Relaxed surfaces of PbMgF6 (R-3)

Miller indices refer to the conventional cell with roughly a = 5.2 Å, c = 14.1 Å. A slab's termination, or an adsorbate's site, needn't be the most stable one. Unless it was free, the lattice is the bulk crystal's, which may come from another functional.

A (01-15) slab (48 F, 8 Mg and 8 Pb atoms), relaxed in HSE06+D4 with the first 41 atoms held:
64
Lattice="9.2147 0 0 -2.9115 9.9418 0 0 0 24.0035" pbc="T T F"
F 4.975 8.59 4.519
F 4.724 5.367 5.995
F 3.033 9.657 6.302
Pb 4.956 8.897 6.466
F 4.757 2.459 6.566
F 7.566 3.434 6.742
F -2.229 8.496 6.68
F 8.184 0.847 7.271
Pb 5.662 4.198 7.316
F 6.948 5.795 7.562
Mg 5.29 0.933 7.707
F 3.43 0.369 7.783
F 1.673 5.162 7.755
F 5.006 7.709 8.111
Mg 8.402 2.515 8.355
Mg -2.115 7.473 8.432
F 1.126 2.01 8.554
F 6.257 2.506 8.569
F -0.227 7.187 8.686
F 4.504 4.74 8.998
F 3.048 9.711 8.998
F -0.492 4.227 9.266
F -1.948 9.198 9.266
Pb 2.416 0.708 9.554
Pb 0.96 5.678 9.554
F 3.868 2.158 9.842
F 2.412 7.129 9.842
F 8.087 1.646 10.109
F 6.631 6.617 10.109
F 2.186 4.289 10.483
F 0.73 9.26 10.483
Mg 4.112 3.903 10.752
Mg 2.656 8.874 10.752
F 6.037 3.516 11.02
F 4.582 8.487 11.02
F 1.592 1.189 11.394
F 0.136 6.159 11.394
F 5.811 0.676 11.661
F 4.356 5.647 11.661
Pb 7.263 2.127 11.95
Pb 5.807 7.098 11.95
F -0.458 3.512 12.24
F -1.893 8.556 12.209
F 3.773 3.007 12.43
F 2.128 8.206 12.641
F 6.993 5.581 12.78
F 8.514 0.79 12.928
F 3.329 0.359 13.032
Mg 1.23 0.324 13.138
Mg -0.335 5.289 13.057
F 1.73 5.015 13.466
F 6.253 2.441 13.716
F 5.144 7.628 13.742
Mg 4.379 1.913 13.799
F -0.19 6.956 13.972
F 1.382 1.973 14.271
Pb 0.973 8.622 14.303
F -0.293 4.277 14.828
F -0.94 9.321 14.796
F 4.803 0.417 15.02
F 3.647 3.154 15.148
Pb 1.701 3.827 15.094
F 1.897 7.512 15.66
F 1.683 4.052 17.035

A (01-15) slab with CO added as an adsorbate (1 C, 48 F, 8 Mg, 1 O and 8 Pb atoms), relaxed in HSE06+D4 with the first 41 atoms held:
66
Lattice="9.2147 0 0 -2.9115 9.9418 0 0 0 24.0035" pbc="T T F"
F 4.975 8.59 4.519
F 4.724 5.367 5.995
F 3.033 9.657 6.302
Pb 4.956 8.897 6.466
F 4.757 2.459 6.566
F 7.566 3.434 6.742
F -2.229 8.496 6.68
F 8.184 0.847 7.271
Pb 5.662 4.198 7.316
F 6.948 5.795 7.562
Mg 5.29 0.933 7.707
F 3.43 0.369 7.783
F 1.673 5.162 7.755
F 5.006 7.709 8.111
Mg 8.402 2.515 8.355
Mg -2.115 7.473 8.432
F 1.126 2.01 8.554
F 6.257 2.506 8.569
F -0.227 7.187 8.686
F 4.504 4.74 8.998
F 3.048 9.711 8.998
F -0.492 4.227 9.266
F -1.948 9.198 9.266
Pb 2.416 0.708 9.554
Pb 0.96 5.678 9.554
F 3.868 2.158 9.842
F 2.412 7.129 9.842
F 8.087 1.646 10.109
F 6.631 6.617 10.109
F 2.186 4.289 10.483
F 0.73 9.26 10.483
Mg 4.112 3.903 10.752
Mg 2.656 8.874 10.752
F 6.037 3.516 11.02
F 4.582 8.487 11.02
F 1.592 1.189 11.394
F 0.136 6.159 11.394
F 5.811 0.676 11.661
F 4.356 5.647 11.661
Pb 7.263 2.127 11.95
Pb 5.807 7.098 11.95
F -1.926 8.573 12.243
F -0.474 3.515 12.25
F 3.803 3.012 12.425
F 2.129 8.219 12.674
F 7.019 5.615 12.793
F 8.486 0.769 12.918
F 3.31 0.387 13.04
Mg 1.208 0.362 13.148
Mg -0.305 5.28 13.074
F 1.73 4.931 13.466
F 6.269 2.471 13.717
F 5.082 7.555 13.747
Mg 4.405 1.916 13.783
F -0.14 6.968 13.955
F 1.304 2.008 14.236
Pb 0.949 8.664 14.307
F -0.967 9.334 14.803
F -0.284 4.363 14.881
F 4.888 0.41 14.962
F 3.624 3.006 15.178
Pb 1.699 3.816 15.163
F 1.761 7.649 15.816
C 3.319 5.626 15.972
O 4.185 6.19 16.383
F 1.475 3.524 17.094
